Computed properties of Hf3Ti9Ga4N2 (Fmmm)

This crystal was derived from Ti6Ga2N (P4/mmm; itself a constructed crystal) by replacing 25% of the Ti by Hf in an ordered pattern.

VASP relaxed the cell in r2SCAN, with PBE PAW potentials (N, Ti_sv, Ga_d, Hf_pv), a 520 eV cutoff, Gaussian smearing of 0.1 eV. A copy was also relaxed with PBEsol (Quantum ESPRESSO) and the machine-learned potential PET-OMAD-S.

Computing times, on virtual CPUs of a shared Intel Xeon server
Method | k-points | One run
r2SCAN (VASP) | 6×6×6 | not given
PBEsol (Quantum ESPRESSO) | 6×6×6 | 8.7 min on 16 CPUs
rMS-RPBEl (VASP) | 6×6×6 | not given
PET-OMAD-S | n/a | under 1 s on 1 CPU
One run is the wall time to compute the 18-atom cell from scratch, at fixed geometry with those k-points, plus any analysis of its bands, orbitals and charges, which differs between methods.

The density of states is a broadened average over interpolated bands, and can be 20% or more from the value at the Fermi level itself.

{"space_group": "Fmmm (No. 69)", "abc_angstrom": [8.162, 8.705, 15.882], "angles": [90, 90, 90], "sites": [["N", "8d", 0.25, 0, 0.25], ["Ti", "8e", 0.25, 0.25, 0], ["Hf", "4b", 0, 0, 0.5], ["Ti", "4a", 0, 0, 0], ["Hf", "8f", 0.25, 0.25, 0.25], ["Ti", "8i", 0, 0, 0.2515], ["Ti", "16n", 0.242, 0, 0.1171], ["Ga", "16m", 0, 0.2485, 0.1213]]}

Formation energy (eV/atom): r2SCAN gives −0.713, PBEsol gives −0.716, PET-OMAD-S gives −0.712
Volume per atom (Å³): r2SCAN gives 15.67, PBEsol gives 15.29, PET-OMAD-S gives 15.29
Bulk modulus (GPa): PET-OMAD-S gives 127
Density of states within 0.4 eV of E_F (states/eV per atom): r2SCAN gives 0.94, PBEsol gives 1.02

It has no band gap in r2SCAN, and the states at the Fermi level are mainly Ti d.

At 0 K, PET-OMAD-S finds no imaginary vibration in a supercell of 72 atoms. Its r2SCAN energy of mixing from Ti6Ga2N and Hf6Ga2N in the P4/mmm structure is +9 meV/atom.